Relaxed structures: Fm-3m Au(110) on R-3m RbErS2(10-14)

9 cells of Au(110) on 3 of RbErS2(10-14), with [1-1-4] along [20-2-1]; the film is strained by +2.0% and −2.7% in the plane and +0.5% along its normal. The learned potential PET-MAD placed the film on the substrate, for up to three pairs of terminations. DFT then relaxed up to 6 Å on each side of the interface, with the rest of the substrate held and the rest of the film rigid, and the same atoms of each slab alone.

The interface (Au72Er21Rb21S42), relaxed in r2SCAN+rVV10:
156
Lattice="0 8.9001 0 -11.9978 0 0 0 0 44.8" pbc="T T F"
S -9.996 0.622 7.015
S -5.997 0.622 7.015
S -1.998 0.622 7.015
Rb -11.992 6.866 6.966
Rb -7.993 6.866 6.966
Rb -3.993 6.866 6.966
S -9.997 4.267 7.445
S -5.998 4.267 7.445
S -1.999 4.267 7.445
Er -7.999 2.354 7.458
Er -3.999 2.354 7.458
Er 0 2.354 7.458
S -7.998 2.446 10.104
S -3.999 2.446 10.104
S 0.001 2.446 10.104
Er -9.999 4.362 10.209
Er -6 4.362 10.209
Er -2 4.362 10.209
Rb -9.996 8.732 10.198
Rb -5.997 8.732 10.198
Rb -1.997 8.732 10.198
S -7.999 6.201 10.419
S -3.999 6.201 10.419
S 0 6.201 10.419
S -9.998 4.314 12.996
S -5.999 4.314 12.996
S -2 4.314 12.996
Rb -7.999 1.712 13.225
Rb -3.999 1.712 13.225
Rb 0 1.712 13.225
Er -7.999 6.162 13.225
Er -3.999 6.162 13.225
Er 0 6.162 13.225
S -9.998 8.009 13.454
S -5.999 8.009 13.454
S -2 8.009 13.454
S -7.999 6.111 15.957
S -3.999 6.111 15.957
S 0 6.111 15.957
Rb -9.998 3.509 16.186
Rb -5.999 3.509 16.186
Rb -2 3.509 16.186
Er -9.998 7.959 16.186
Er -5.999 7.959 16.186
Er -2 7.959 16.186
S -7.999 0.907 16.415
S -3.999 0.907 16.415
S 0 0.907 16.415
S -9.998 7.908 18.918
S -5.999 7.908 18.918
S -2 7.908 18.918
Er -7.999 0.856 19.146
Er -3.999 0.856 19.146
Er 0 0.856 19.146
Rb -7.999 5.306 19.146
Rb -3.999 5.306 19.146
Rb 0 5.306 19.146
S -9.998 2.704 19.375
S -5.999 2.704 19.375
S -2 2.704 19.375
S -11.992 0.83 21.856
S -7.991 0.826 21.894
S -4.007 0.819 21.883
Er -9.985 2.679 22.1
Er -6.004 2.653 22.123
Er -2 2.66 22.102
Rb -2 7.128 22.139
Rb -9.981 7.142 22.157
Rb -6.008 7.136 22.174
S -11.991 4.531 22.306
S -7.976 4.526 22.411
S -4.022 4.515 22.378
S -1.993 2.595 24.783
S -9.996 2.653 24.783
S -5.996 2.618 24.922
Rb -11.983 0.106 24.995
Er -0.009 4.457 25.001
Er -3.949 4.376 25.064
Er -8.049 4.481 25.136
Rb -4.01 8.845 25.104
Rb -8.015 0.146 25.22
S -1.992 6.221 25.298
S -5.996 6.251 25.404
S -10.018 6.364 25.381
Au -6.039 2.071 27.54
Au -2.027 5.041 27.536
Au -4.773 5.97 27.63
Au -10.127 7.712 27.629
Au -8.733 3.029 27.668
Au -7.44 6.808 27.739
Au -11.365 3.97 27.796
Au -3.38 1.084 27.928
Au -0.812 8.876 27.975
Au -8.088 0.479 28.834
Au -10.7 1.421 28.943
Au -4.034 3.583 28.919
Au -5.464 8.477 28.948
Au -1.364 2.573 29.053
Au -6.747 4.397 29.067
Au -0.11 6.404 29.13
Au -2.846 7.413 29.091
Au -9.39 5.397 29.166
Au -6.072 1.978 30.466
Au -2.105 4.958 30.526
Au -4.802 5.946 30.515
Au -10.067 7.953 30.504
Au -8.754 2.897 30.574
Au -11.385 3.946 30.647
Au -7.407 6.977 30.557
Au -0.77 0.023 30.709
Au -3.419 1.037 30.688
Au -8.071 0.513 31.989
Au -10.737 1.483 32.003
Au -1.422 2.529 32.012
Au -4.113 3.499 31.988
Au -6.762 4.453 32.006
Au -9.401 5.481 32.034
Au -0.081 6.441 32.021
Au -2.785 7.387 32.022
Au -5.432 8.426 32.003
Au -0.759 0.021 33.492
Au -3.425 1.01 33.492
Au -6.091 1.998 33.492
Au -8.757 2.987 33.492
Au -11.423 3.976 33.492
Au -2.092 4.965 33.492
Au -4.758 5.954 33.492
Au -7.424 6.943 33.492
Au -10.09 7.932 33.492
Au -8.091 0.511 34.909
Au -10.757 1.5 34.909
Au -1.425 2.489 34.909
Au -4.092 3.478 34.909
Au -6.758 4.467 34.909
Au -9.424 5.455 34.909
Au -0.092 6.444 34.909
Au -2.759 7.433 34.909
Au -5.425 8.422 34.909
Au -0.757 0.013 36.498
Au -3.423 1.002 36.498
Au -6.09 1.991 36.498
Au -8.756 2.98 36.498
Au -11.422 3.969 36.498
Au -2.09 4.958 36.498
Au -4.756 5.947 36.498
Au -7.423 6.935 36.498
Au -10.089 7.924 36.498
Au -8.085 0.507 37.765
Au -10.751 1.496 37.765
Au -1.42 2.484 37.765
Au -4.086 3.473 37.765
Au -6.752 4.462 37.765
Au -9.418 5.451 37.765
Au -0.086 6.44 37.765
Au -2.753 7.429 37.765
Au -5.419 8.418 37.765

The strained slab of Fm-3m Au(110) alone (Au72), relaxed in r2SCAN+rVV10:
72
Lattice="0 8.9001 0 -11.9978 0 0 0 0 24" pbc="T T F"
Au -0.742 0.031 7.026
Au -3.409 1.018 7.026
Au -6.076 2.003 7.027
Au -8.743 2.992 7.027
Au -11.409 3.98 7.027
Au -2.077 4.968 7.025
Au -4.743 5.958 7.024
Au -7.409 6.949 7.026
Au -10.075 7.94 7.026
Au -8.076 0.521 8.28
Au -10.743 1.511 8.283
Au -1.413 2.501 8.283
Au -4.079 3.489 8.279
Au -6.745 4.478 8.277
Au -9.412 5.467 8.275
Au -0.08 6.456 8.273
Au -2.744 7.444 8.271
Au -5.409 8.432 8.276
Au -0.756 0.032 9.859
Au -3.422 1.022 9.859
Au -6.087 2.012 9.86
Au -8.753 3.002 9.86
Au -11.419 3.992 9.859
Au -2.088 4.981 9.858
Au -4.754 5.969 9.857
Au -7.42 6.956 9.858
Au -10.087 7.944 9.859
Au -8.09 0.531 11.262
Au -10.756 1.52 11.263
Au -1.424 2.509 11.262
Au -4.09 3.499 11.262
Au -6.756 4.487 11.262
Au -9.422 5.476 11.262
Au -0.091 6.464 11.262
Au -2.758 7.453 11.261
Au -5.424 8.442 11.262
Au -0.76 0.038 12.75
Au -3.426 1.027 12.75
Au -6.092 2.016 12.75
Au -8.758 3.005 12.75
Au -11.424 3.994 12.75
Au -2.093 4.983 12.75
Au -4.759 5.972 12.75
Au -7.425 6.96 12.75
Au -10.091 7.949 12.75
Au -8.092 0.529 14.167
Au -10.758 1.518 14.167
Au -1.427 2.506 14.167
Au -4.093 3.495 14.167
Au -6.759 4.484 14.167
Au -9.425 5.473 14.167
Au -0.093 6.462 14.167
Au -2.76 7.451 14.167
Au -5.426 8.44 14.167
Au -0.758 0.031 15.757
Au -3.424 1.02 15.757
Au -6.091 2.009 15.757
Au -8.757 2.997 15.757
Au -11.423 3.986 15.757
Au -2.091 4.975 15.757
Au -4.758 5.964 15.757
Au -7.424 6.953 15.757
Au -10.09 7.942 15.757
Au -8.086 0.524 17.023
Au -10.752 1.513 17.023
Au -1.421 2.502 17.023
Au -4.087 3.491 17.023
Au -6.753 4.48 17.023
Au -9.419 5.469 17.023
Au -0.088 6.458 17.023
Au -2.754 7.446 17.023
Au -5.42 8.435 17.023
